Relaxed structures: amorphous SiO2/HfO2 with an oxide layer of 50% B and 50% W

Each slab has the added oxide between SiO2 below and HfO2 above. Learned potentials melted, quenched and relaxed it. DFT then relaxed only its middle, for up to 12 steps.

A slab (B4Hf24O114Si24W4), relaxed in r2SCAN:
170
Lattice="10.5 0 0 0 10.5 0 0 0 30" pbc="T T F"
O 8.393 4.509 5.247
O 8.244 7.063 5.237
O 7.973 9.884 5.321
O 0.347 5.81 5.458
O 7.394 2.097 5.589
O 5.726 4.216 5.722
O 3.001 4.612 5.751
Si 9.213 5.822 5.773
O 9.852 1.128 5.925
Si 7.237 3.66 6.025
Si 8.248 0.815 6.097
Si 8.273 8.459 6.078
O 0.649 3.451 6.168
Si 1.443 4.853 6.261
O 4.195 2.248 6.358
Si 4.308 3.884 6.445
O 9.821 8.393 6.515
Si 0.405 1.994 6.805
O 1.873 1.411 7.056
O 1.326 9.439 7.325
Si 3.43 1.327 7.446
O 9.158 5.789 7.4
O 7.431 8.527 7.494
O 7.485 3.846 7.638
O 3.8 10.243 7.55
O 7.784 0.582 7.651
O 1.698 5.361 7.792
Si 0.031 8.687 7.918
O 4.382 4.26 8.049
O 3.086 7.684 8.112
O 10.147 2.132 8.201
Si 2.68 9.255 8.173
Si 8.338 4.94 8.496
Si 7.905 9.722 8.532
Si 1.965 6.646 8.731
O 0.535 7.417 8.788
O 3.798 1.893 8.918
O 9.495 9.501 8.862
Si 4.415 3.321 9.394
O 7.376 5.929 9.373
O 9.382 4.233 9.525
Si 9.954 2.72 9.654
O 2.283 9.678 9.682
O 7.137 9.694 9.948
O 5.86 3.211 10.176
O 2.162 6.187 10.248
O 8.84 1.794 10.354
O 0.834 2.566 10.488
O 3.404 3.893 10.498
Si 7.029 6.416 10.888
O 5.547 7.13 11.101
O 8.078 7.632 11.297
Si 2.466 9.563 11.275
Si 7.618 9.213 11.448
O 4.058 9.427 11.535
Si 6.319 3.547 11.73
O 7.026 5.031 11.768
Si 1.875 6.517 11.803
O 1.758 0.388 11.904
Si 8.692 1.502 11.934
O 1.892 8.155 11.86
Si 1.138 1.909 11.954
Si 3.383 3.96 12.111
Si 5.07 8.32 12.139
O 8.554 10.38 12.076
O 7.379 2.429 12.335
O 2.955 5.484 12.52
O 0.468 6.117 12.542
O 6.388 9.172 12.497
O 10.134 1.878 12.65
O 2.253 2.889 12.643
O 4.914 3.6 12.592
O 4.428 7.682 13.481
O 9.028 7.195 14.193
O 1.842 7.24 14.314
W 0.078 6.347 14.41
O 10.412 4.647 14.862
W 3.489 7.424 15.102
O 4.244 5.859 15.579
O 9.801 9.769 15.619
O 3.908 9.037 15.758
O 3.657 1.446 16.032
O 0.229 1.453 16.134
Hf 8.707 8.109 16.135
B 0.202 0.078 16.192
O 0.122 7.06 16.157
O 7.252 9.568 16.545
B 4.585 2.198 16.633
O 7.84 6.394 16.607
Hf 0.018 3.341 16.679
O 5.881 1.541 16.776
O 2.541 7.153 16.755
O 1.732 4.22 16.922
O 1.24 9.918 16.945
O 8.803 4.239 17.065
B 7.746 5.141 17.152
O 4.468 3.409 17.258
Hf 3.215 10.418 17.293
Hf 3.259 5.31 17.396
W 6.86 0.328 17.774
O 6.627 4.755 17.823
O 5.009 7.221 17.855
O 8.528 1.03 18.015
Hf 1.037 7.956 18.015
O 9.43 8.257 18.038
O 5.101 9.878 18.192
O 3.274 1.338 18.65
O 10.411 2.84 18.779
O 2.787 8.912 18.788
O 1.714 6.193 18.889
Hf 5.621 3.598 19.09
W 5.515 8.206 19.156
O 6.541 1.735 19.286
O 4.063 5.095 19.273
O 7.134 9.56 19.271
O 7.052 7.192 19.494
Hf 8.538 2.101 19.823
O 0.496 8.739 19.89
B 0.468 3.222 19.978
Hf 8.996 8.686 19.984
O 7.417 3.965 20.156
O 1.758 3.584 20.269
O 4.497 7.599 20.547
O 9.136 0.311 20.617
Hf 3.235 1.543 20.583
Hf 2.527 5.478 20.571
O 9.342 6.764 20.84
Hf 2.443 9.056 20.786
O 4.583 3.169 20.865
Hf 7.623 5.839 20.945
O 1.636 0.353 21.022
O 10.051 3.141 20.984
O 4.261 10.418 21.043
O 1.726 7.159 21.509
O 6.841 7.495 22.065
O 9.054 8.806 22.2
O 8.537 4.792 22.434
O 3.383 5.167 22.513
Hf 9.808 0.197 22.587
O 6.014 1.786 22.622
O 5.911 5.232 22.631
O 3.45 8.637 22.637
O 3.401 1.788 22.673
O 8.721 1.89 22.65
Hf 10.459 7.256 22.838
O 0.629 5.26 22.856
Hf 4.891 3.514 23.008
Hf 4.997 7.047 23.038
Hf 10.058 3.458 23.115
O 0.701 1.601 23.18
Hf 4.798 0.226 23.351
O 0.722 9.204 23.386
Hf 7.572 8.469 23.71
O 5.596 8.995 23.84
Hf 7.483 5.16 24.034
O 8.876 6.893 24.046
O 8.311 10.368 24.149
Hf 7.351 1.847 24.187
Hf 2.177 5.263 24.158
Hf 2.276 1.983 24.319
Hf 2.417 8.609 24.295
O 3.524 3.584 24.549
O 6.245 3.599 24.517
O 6.446 6.834 24.536
O 3.602 6.875 24.558
O 1.147 7.018 24.599
O 2.978 0.064 24.744
O 8.72 3.517 24.668
O 1.046 3.593 24.721
O 5.734 0.904 24.926

A slab (B4Hf24O114Si24W4), relaxed in r2SCAN:
170
Lattice="10.5 0 0 0 10.5 0 0 0 29" pbc="T T F"
O 4.413 2.258 5.029
O 3.94 5.146 5.079
O 2.058 3.404 5.218
O 4.41 7.723 5.333
O 5.436 10.142 5.42
O 2.868 0.084 5.49
O 1.858 6.798 5.488
O 9.622 7.086 5.537
Si 3.628 3.621 5.563
O 0.536 1.276 5.727
O 7.02 7.79 5.695
Si 4.308 0.776 5.778
Si 3.434 6.524 5.815
O 0.703 9.109 5.908
Si 5.616 8.594 5.984
Si 0.883 2.815 6.147
O 10.113 3.799 6.059
O 7.891 5.193 6.168
Si 0.564 7.515 6.165
Si 1.424 10.497 6.226
Si 8.194 6.815 6.289
Si 8.693 3.921 6.832
O 8.135 2.381 6.88
O 3.928 3.719 7.152
O 4.317 1.161 7.369
O 3.536 6.479 7.425
O 5.439 8.671 7.601
O 1.507 2.741 7.663
O 1.609 0.13 7.848
O 0.491 7.145 7.761
O 6.822 0.281 7.898
O 8.406 7.182 7.869
Si 4.563 2.6 8.106
Si 7.302 1.797 8.164
O 6.127 2.892 8.204
O 8.848 4.271 8.393
Si 1.221 1.483 8.65
Si 9.74 7.282 8.808
Si 6.03 9.64 8.751
Si 3.786 6.508 8.998
O 10.192 1.437 9.139
O 3.092 7.917 9.307
O 4.562 10.123 9.449
O 5.357 6.449 9.48
O 4.167 2.742 9.631
O 7.824 1.819 9.693
O 10.137 8.591 9.716
Si 8.838 4.746 9.926
O 3.047 5.376 9.911
O 9.698 6.104 9.917
O 6.799 9.054 10.03
O 2 1.601 10.066
Si 3.489 9.153 10.234
Si 9.276 1.973 10.37
O 7.367 5.036 10.507
O 9.546 3.537 10.74
Si 3.288 2.175 10.835
O 2.011 9.599 10.757
Si 6.101 5.959 10.865
Si 0.618 8.78 11.022
O 4.409 8.563 11.438
Si 3.41 4.963 11.452
Si 6.029 8.732 11.472
O 0.965 7.341 11.647
O 4.126 1.118 11.716
O 9.35 1.157 11.729
O 5.005 5.098 11.691
O 2.913 3.449 11.755
O 6.598 7.239 11.764
O 10.31 9.544 12.184
B 1.325 6.33 12.442
O 6.241 10.062 12.385
B 9.457 0.049 12.513
O 2.62 5.9 12.496
Si 5.151 0.664 12.896
O 0.395 5.642 13.209
O 5.933 1.942 13.547
O 8.735 10.488 13.664
O 4.169 0.005 14.02
O 0.157 3.044 14.55
O 5.194 7.896 14.467
B 5.713 2.561 14.772
W 0.576 4.785 14.866
B 8.646 9.844 14.875
O 7.81 8.768 15.048
O 1.386 6.928 15.349
O 6.428 3.484 15.389
O 4.583 2.077 15.458
O 2.172 1.07 15.653
O 2.102 4.505 15.717
W 3.934 0.41 15.835
W 6.228 7.918 15.818
O 9.757 5.161 15.947
O 9.436 10.407 15.873
Hf 0.348 1.575 16.053
O 6.395 6.164 16.076
O 2.943 9.167 16.108
O 5.607 10 16.094
W 2.043 7.761 16.759
O 3.293 6.44 17.242
Hf 6.391 4.288 17.27
O 0.67 3.095 17.426
O 5.136 8.055 17.412
O 0.385 8.361 17.405
O 8.137 3.179 17.481
O 4.251 0.754 17.716
O 4.346 3.86 17.654
O 7.633 8.525 17.693
O 0.48 0.569 17.758
O 7.689 0.522 17.942
Hf 2.492 4.579 17.878
O 0.783 5.828 17.943
O 7.823 5.627 18.015
Hf 9.556 4.582 18.127
Hf 9.362 9.787 18.052
Hf 6.001 9.896 18.222
O 2.427 8.201 18.8
O 6.148 3.123 19.093
Hf 4.273 7.17 19.237
Hf 0.855 1.834 19.325
Hf 7.856 2.049 19.268
Hf 4.263 2.141 19.288
O 2.46 3.172 19.321
Hf 7.606 7.178 19.306
Hf 0.639 7.27 19.366
O 9.432 8.383 19.514
O 9.62 3.149 19.558
O 5.861 5.94 19.648
O 2.673 5.813 19.729
O 5.917 8.495 19.69
O 9.508 0.577 19.751
O 5.883 0.721 19.781
O 2.524 0.753 19.81
O 9.527 5.886 19.788
O 0.741 1.821 21.404
O 4.242 1.819 21.401
O 7.743 1.819 21.401
O 0.741 7.072 21.411
O 4.241 7.07 21.406
O 7.746 7.068 21.409
O 0.744 4.546 21.603
O 4.242 4.545 21.602
O 7.745 4.543 21.601
O 0.744 9.794 21.601
O 4.244 9.793 21.598
O 7.748 9.792 21.601
Hf 2.494 0.408 21.886
Hf 5.996 0.406 21.886
Hf 9.495 0.408 21.888
Hf 2.493 5.66 21.894
Hf 5.995 5.657 21.892
Hf 9.494 5.66 21.895
Hf 0.743 3.072 22.989
Hf 4.243 3.07 22.987
Hf 7.744 3.07 22.987
Hf 0.744 8.324 22.994
Hf 4.244 8.322 22.99
Hf 7.746 8.322 22.992
O 2.496 1.777 23.357
O 5.994 1.778 23.355
O 9.491 1.776 23.36
O 2.492 4.218 23.417
O 5.994 4.218 23.415
O 9.494 4.217 23.417
O 2.499 7.028 23.366
O 5.991 7.029 23.361
O 9.492 7.027 23.369
O 2.493 9.47 23.413
O 5.996 9.47 23.413
O 9.496 9.469 23.417

A slab (B4Hf24O114Si24W4), relaxed in r2SCAN:
170
Lattice="10.5 0 0 0 10.5 0 0 0 30" pbc="T T F"
O 0.461 9.756 5.288
O 0.655 1.933 5.394
O 9.621 7.134 5.483
O 3.019 0.403 5.721
O 9.746 4.379 5.787
Si 1.363 0.512 5.897
Si 9.87 8.713 5.982
O 8.379 9.39 5.972
Si 10.28 2.947 6.378
Si 9.252 5.818 6.431
O 5.738 10.232 6.401
O 7.651 5.815 6.837
O 3.642 8.702 6.839
Si 4.124 10.233 6.778
O 8.962 2.128 6.916
O 4.944 6.432 6.915
Si 7.14 9.61 7.029
O 2.16 6.698 7.378
O 0.056 8.493 7.435
O 1.25 0.537 7.514
Si 3.674 7.267 7.55
Si 6.43 6.566 7.629
O 0.745 3.134 7.694
O 6.796 8.162 7.692
O 10.139 5.967 7.787
Si 0.728 7.141 8.03
O 7.773 0.113 8.142
O 4.436 3.011 8.184
O 4.055 0.388 8.272
Si 8.644 1.46 8.368
Si 0.999 1.764 8.551
O 10.078 1.286 9.13
Si 3.873 1.845 9.061
O 3.961 7.389 9.145
O 6.143 5.999 9.151
O 2.252 1.919 9.494
O 0.905 7.374 9.617
O 7.89 2.088 9.732
Si 5.122 6.805 10.096
O 4.348 2.005 10.678
O 5.935 8.011 10.807
O 0.145 5.26 11.08
Si 0.762 6.746 11.07
Si 8.463 2.25 11.242
O 4.483 5.862 11.242
O 2.769 4.24 11.313
B 3.165 5.535 11.411
O 8.625 3.831 11.512
O 9.874 1.484 11.654
Si 3.378 2.78 11.722
O 2.268 6.561 11.695
O 10.187 7.662 11.917
O 2.12 1.846 12.184
Si 9.847 4.524 12.271
Si 6.336 8.442 12.28
O 6.954 9.925 12.326
O 7.488 1.866 12.503
Si 0.579 1.873 12.665
O 7.537 7.489 12.827
O 4.218 3.212 13.094
O 0.243 3.425 13.069
Si 9.11 7.22 13.057
O 4.963 8.543 13.149
Si 6.768 0.685 13.284
O 9.321 5.639 13.334
O 5.247 1.167 13.585
B 5.071 2.512 13.85
O 0.587 0.834 13.94
O 1.28 7.399 14.223
O 9.527 8.077 14.411
O 2.279 5.291 14.505
B 2.405 6.687 14.526
Si 4.328 8.65 14.621
O 7.247 0.301 14.843
O 3.607 7.201 14.833
B 0.302 8.114 14.824
O 5.784 3.11 14.888
O 3.298 9.827 15.035
O 2.387 2.451 15.416
Hf 1.595 0.472 15.536
O 0.119 4.034 15.645
O 5.727 8.675 15.55
W 1.917 4.115 15.863
O 0.636 8.933 15.926
Si 6.448 2.838 16.331
O 8.037 2.73 16.424
W 6.505 10.106 16.458
O 3.583 4.46 16.676
O 0.375 1.39 16.809
O 1.752 6.659 16.802
O 5.82 1.38 16.873
Hf 9.832 3.03 17.203
O 5.848 3.86 17.457
O 7.928 10.009 17.491
W 1.484 8.209 17.595
O 2.1 9.985 17.691
O 1.33 4.163 17.764
O 5.252 9.771 17.77
O 8.882 4.894 17.895
Si 4.334 3.99 18.003
O 3.983 2.527 18.793
O 0.281 7.534 18.841
O 2.828 7.647 18.901
O 7.781 7.287 19.028
Hf 5.265 0.793 19.115
O 7.033 1.938 19.241
O 10.063 2.257 19.171
O 3.765 4.94 19.201
Hf 1.767 5.675 19.296
O 10.343 10.069 19.336
W 8.45 5.615 19.456
Hf 1.618 0.454 19.585
O 6.819 4.902 19.589
Hf 8.514 0.505 19.698
O 10.377 5.213 19.848
O 3.611 10.285 19.898
O 6.623 10.02 19.98
Hf 7.061 8.223 20.716
Hf 3.343 8.404 20.727
Hf 10.399 8.404 20.747
Hf 6.848 3.228 20.834
Hf 3.664 3.332 20.828
Hf 10.465 3.346 20.816
O 1.854 4.287 20.794
O 8.619 4.261 21.009
O 1.571 9.534 21.012
O 5.144 1.732 21.116
O 1.661 1.806 21.07
O 1.748 6.989 21.117
O 5.166 7.56 21.061
O 8.717 9.461 21.074
O 8.772 6.917 21.199
O 8.692 1.713 21.275
O 5.209 4.289 21.374
O 3.446 2.878 22.863
O 6.948 2.879 22.863
O 10.449 2.877 22.866
O 3.449 8.128 22.861
O 6.951 8.13 22.86
O 10.451 8.129 22.859
O 10.448 0.35 23.059
O 3.448 0.351 23.056
O 6.95 0.353 23.057
O 3.449 5.601 23.058
O 6.947 5.601 23.058
O 10.446 5.601 23.06
Hf 1.698 1.465 23.347
Hf 5.199 1.466 23.345
Hf 8.7 1.466 23.349
Hf 1.697 6.715 23.343
Hf 5.198 6.717 23.344
Hf 8.696 6.715 23.346
Hf 3.448 4.129 24.448
Hf 6.946 4.129 24.448
Hf 10.447 4.129 24.449
Hf 3.448 9.379 24.445
Hf 6.949 9.38 24.445
Hf 10.448 9.377 24.447
O 1.698 2.833 24.82
O 5.197 2.833 24.818
O 8.699 2.834 24.82
O 1.697 8.083 24.814
O 5.2 8.085 24.815
O 8.698 8.084 24.817
O 1.699 0.024 24.873
O 5.198 0.025 24.87
O 8.697 0.026 24.875
O 1.698 5.275 24.871
O 5.197 5.275 24.872
O 8.694 5.275 24.874

A slab (B4Hf24O114Si24W4), relaxed in r2SCAN:
170
Lattice="10.5 0 0 0 10.5 0 0 0 30" pbc="T T F"
O 3.448 8.718 5.298
O 6.03 9.548 5.427
O 0.634 7.739 5.452
O 8.596 8.468 5.786
O 4.009 0.845 5.894
Si 2.166 7.961 6.024
Si 4.506 9.771 6.009
O 7.993 0.663 6.059
O 9.42 3.087 6.178
O 2.666 6.396 6.25
Si 7.485 9.611 6.2
O 9.349 5.873 6.269
Si 9.773 7.464 6.342
O 10.472 0.589 6.444
O 3.148 3.468 6.361
Si 9.185 1.55 6.737
Si 3.411 1.947 6.957
Si 9.834 4.478 6.983
Si 2.521 4.906 6.958
O 0.948 4.583 7.132
O 1.863 9.152 7.138
Si 1.078 0.036 7.499
O 2.069 1.305 7.615
O 4.611 9.432 7.607
O 7.209 9.273 7.763
O 10.144 7.732 7.919
O 8.902 1.745 8.337
O 4.399 2.02 8.254
O 3.348 5.159 8.315
O 9.188 4.302 8.471
Si 5.838 8.989 8.561
O 6.628 3.204 8.75
O 0.243 10.16 8.839
O 5.655 7.423 8.95
Si 8.227 3.074 8.981
Si 10.29 8.676 9.276
Si 5.22 2.673 9.434
Si 3.322 4.985 9.93
O 8.876 8.992 9.995
O 6.004 9.68 10.008
O 4.248 3.7 10.197
Si 5.69 6.705 10.437
O 0.903 8.286 10.447
O 1.814 4.938 10.528
O 5.513 1.613 10.57
O 8.349 3.346 10.598
O 6.993 5.688 10.641
O 4.195 6.137 10.614
O 8.169 1.074 11.032
O 9.699 5.523 11.142
Si 8.773 10.092 11.235
Si 8.22 4.879 11.342
Si 6.187 9.256 11.587
Si 0.674 4.995 11.694
O 5.773 7.717 11.681
Si 1.027 9.199 11.845
O 10.284 10.234 11.778
Si 5.25 1.361 12.142
Si 8.001 2.358 12.18
O 7.694 9.343 12.175
O 2.377 10.046 12.164
O 0.538 3.516 12.319
O 5.268 10.263 12.421
O 3.759 1.794 12.585
O 8.011 4.074 12.714
O 6.525 2.067 12.829
O 1.063 5.997 12.873
O 9.211 1.845 13.138
O 0.775 8.293 13.145
Si 2.748 0.71 13.278
Si 0.152 2.455 13.475
B 0.421 7.037 13.483
O 1.341 1.413 13.644
O 5.645 4.522 14.368
O 9.925 6.894 14.43
O 3.481 0.291 14.643
O 10.384 3.063 14.976
O 7.706 9.136 15.525
B 10.378 6.793 15.723
W 6.556 4.591 15.791
O 1.07 6.192 15.881
O 7.428 6.176 15.943
B 3.482 0.051 15.994
O 7.779 3.134 15.95
O 3.824 6.541 16.054
O 2.521 9.627 16.397
W 9.51 2.806 16.581
O 9.672 7.315 16.78
W 7.702 8 16.775
O 4.338 0.634 16.867
O 10.136 1.169 16.99
O 2.61 4.242 16.982
W 2.546 5.957 17.038
O 5.457 4.353 17.13
O 10.224 4.263 17.215
O 6.005 7.945 17.322
B 2.546 8.943 17.562
O 1.785 7.831 17.782
O 8.426 8.845 18.285
O 8.894 2.653 18.605
O 3.401 9.319 18.6
O 3.667 6.061 18.743
Hf 4.756 0.824 18.819
O 6.16 2.399 18.905
O 3.688 2.59 18.919
O 1.027 5.842 18.92
O 9.003 5.963 18.98
Hf 10.253 7.638 18.97
Hf 10.29 0.926 19.121
O 0.94 2.569 19.097
O 0.596 9.607 19.061
Hf 4.962 4.192 19.219
O 6.168 5.993 19.174
Hf 5.022 7.727 19.238
O 5.917 9.611 19.183
Hf 10.175 4.282 19.362
O 8.702 0.65 20.268
O 3.435 0.625 20.417
Hf 7.476 2.44 20.424
Hf 2.402 2.514 20.482
Hf 2.357 6.034 20.484
Hf 7.668 6.041 20.505
Hf 2.201 9.47 20.458
Hf 7.473 9.501 20.467
O 8.782 7.869 20.567
O 8.695 4.168 20.736
O 3.5 4.337 20.676
O 3.501 7.793 20.657
O 0.95 7.691 20.818
O 0.962 0.784 20.924
O 6.18 4.116 20.892
O 6.24 7.765 20.93
O 6.285 0.803 21.003
O 0.978 4.3 20.97
O 2.12 2.508 22.591
O 7.37 2.498 22.592
O 2.123 5.996 22.586
O 7.372 6 22.589
O 2.122 9.499 22.59
O 7.373 9.494 22.591
O 4.845 2.498 22.785
O 10.093 2.502 22.782
O 4.847 5.997 22.782
O 10.096 6 22.779
O 4.846 9.497 22.782
O 10.098 9.503 22.785
Hf 5.961 0.747 23.075
Hf 0.711 0.753 23.075
Hf 5.962 4.249 23.075
Hf 0.713 4.251 23.072
Hf 0.713 7.749 23.07
Hf 5.965 7.747 23.075
Hf 3.377 2.499 24.173
Hf 8.627 2.5 24.175
Hf 3.377 5.997 24.171
Hf 8.63 5.998 24.172
Hf 3.378 9.496 24.172
Hf 8.628 9.498 24.174
O 7.333 0.748 24.545
O 2.084 0.755 24.544
O 2.085 4.255 24.548
O 7.336 4.252 24.545
O 2.086 7.748 24.542
O 7.337 7.749 24.549
O 4.524 0.746 24.598
O 9.774 0.751 24.6
O 4.527 4.248 24.599
O 9.777 4.25 24.598
O 4.526 7.747 24.599
O 9.778 7.748 24.595

A slab (B4Hf24O114Si24W4), relaxed in r2SCAN:
170
Lattice="10.5 0 0 0 10.5 0 0 0 30" pbc="T T F"
O 0.962 0.732 5.521
O 6.463 9.793 5.468
O 8.982 10.395 5.529
O 3.79 0.089 5.749
O 8.366 7.775 5.706
O 9.45 2.54 5.769
O 7.145 3.904 5.848
Si 7.912 9.303 6.047
Si 9.97 1.032 6.129
O 9.337 5.275 6.079
O 4.889 5.607 6.152
O 4.597 8.189 6.196
Si 5.062 9.721 6.306
Si 2.286 0.317 6.385
O 4.737 3.018 6.392
Si 8.681 3.822 6.416
Si 5.747 4.28 6.583
Si 9.066 6.73 6.76
Si 4.341 6.861 7.057
O 0.046 7.358 7.09
O 1.889 9.407 7.097
O 2.49 1.681 7.259
O 2.732 6.909 7.402
Si 3.699 2.698 7.581
O 9.979 0.842 7.745
Si 1.471 7.931 7.654
O 7.829 9.237 7.68
O 5.452 10.163 7.845
O 8.748 3.639 8.036
O 8.011 6.479 8.02
O 3.157 4.156 8.122
O 6.177 4.528 8.134
O 5.326 6.929 8.366
Si 6.609 5.971 8.741
Si 6.807 9.943 8.735
O 4.516 2.015 8.8
O 0.675 4.201 8.76
O 7.721 0.722 9.202
Si 9.353 0.773 9.224
Si 9.756 3.61 9.275
O 1.188 8.079 9.252
Si 2.149 4.223 9.387
O 9.855 2.134 9.922
O 10.006 10.016 9.982
O 6.39 9.193 10.095
Si 4.032 2.302 10.331
O 2.499 2.88 10.259
O 6.826 5.98 10.314
O 9.232 4.547 10.445
O 2.347 5.484 10.38
Si 0.719 9.06 10.443
O 2.035 9.879 10.89
O 4.93 3.413 11.115
O 4.076 0.972 11.203
O 0.095 8.306 11.746
Si 6.037 9.106 11.684
Si 3.294 10.21 11.826
Si 7.01 6.232 11.899
O 4.413 9.042 11.892
Si 9.486 4.553 12.041
Si 2.028 5.512 11.982
O 6.769 7.784 12.241
O 0.575 4.866 12.271
O 8.446 5.737 12.444
Si 4.773 4.229 12.501
O 1.916 7.026 12.537
O 6.599 10.391 12.476
O 5.822 5.409 12.617
O 3.244 4.734 12.722
B 0.642 7.531 12.718
O 9.218 3.166 12.776
O 2.723 0.135 13.288
B 6.865 0.365 13.738
O 0.325 1.219 13.844
O 7.445 1.625 13.776
O 5.062 3.241 13.795
O 10.409 7.205 13.813
Si 1.824 0.948 14.344
W 9.181 2.054 14.386
O 2.457 2.446 14.643
O 6.624 10.189 14.878
O 8.249 6.182 15.096
W 4.057 3.032 15.325
O 9.362 3.376 15.435
W 9.687 6.982 15.521
O 8.929 0.774 15.682
O 1.956 0.245 15.78
O 1.066 8.235 15.834
O 3.815 4.508 16.151
O 9.038 8.527 16.175
O 4.754 1.859 16.415
Hf 7.629 9.912 16.583
O 10.498 5.817 16.664
O 3.643 8.628 16.66
W 1.994 9.229 16.901
O 6.054 5.717 16.97
O 6.462 8.093 16.984
B 6.871 6.756 17.195
O 8.04 6.585 17.911
O 6.193 10.458 18.048
O 1.04 10.331 18.224
O 8.744 0.111 18.268
O 0.93 3.224 18.347
O 1.716 7.825 18.35
O 6.246 3.186 18.366
O 8.979 3.268 18.434
Hf 4.958 8.721 18.402
O 3.73 3.282 18.506
Hf 5.117 4.909 18.518
Hf 10.256 4.935 18.514
O 3.642 10.396 18.451
O 4.24 6.806 18.597
Hf 5 1.604 18.729
Hf 10.208 1.559 18.758
O 10.108 7.075 19.127
B 0.625 7.93 19.293
O 1.416 5.248 19.697
O 6.546 8.453 19.696
Hf 2.344 3.338 19.91
Hf 7.596 3.366 19.901
O 6.581 5.234 19.866
Hf 8.072 6.961 19.909
Hf 7.622 10.283 19.936
Hf 2.793 6.786 19.991
Hf 2.322 10.338 20.015
O 1.191 1.541 20.176
O 6.459 1.505 20.17
O 9.086 5.042 20.32
O 3.726 1.565 20.407
O 9.029 1.57 20.401
O 3.813 5.033 20.423
O 1.079 8.592 20.388
O 3.771 8.66 20.351
O 8.884 8.749 20.503
O 2.619 3.345 22.083
O 7.871 3.358 22.062
O 2.621 6.844 22.075
O 7.873 6.856 22.059
O 2.618 10.356 22.076
O 7.871 10.362 22.062
O 5.144 3.356 22.265
O 10.397 3.356 22.274
O 5.145 6.854 22.256
O 10.399 6.858 22.266
O 5.142 10.358 22.259
O 10.396 10.358 22.271
Hf 9.282 5.108 22.55
Hf 4.024 1.606 22.561
Hf 9.28 1.608 22.553
Hf 4.026 5.104 22.56
Hf 4.028 8.604 22.553
Hf 9.283 8.608 22.551
Hf 6.615 3.358 23.647
Hf 6.615 6.857 23.642
Hf 6.612 10.358 23.644
Hf 1.362 3.353 23.667
Hf 1.363 6.853 23.66
Hf 1.364 10.354 23.662
O 2.655 1.598 24.04
O 7.902 1.611 24.019
O 2.654 5.102 24.035
O 7.903 5.112 24.014
O 2.655 8.599 24.023
O 7.902 8.608 24.012
O 0.211 1.605 24.091
O 5.463 1.608 24.081
O 0.211 5.108 24.087
O 5.464 5.111 24.081
O 0.212 8.605 24.088
O 5.464 8.608 24.074
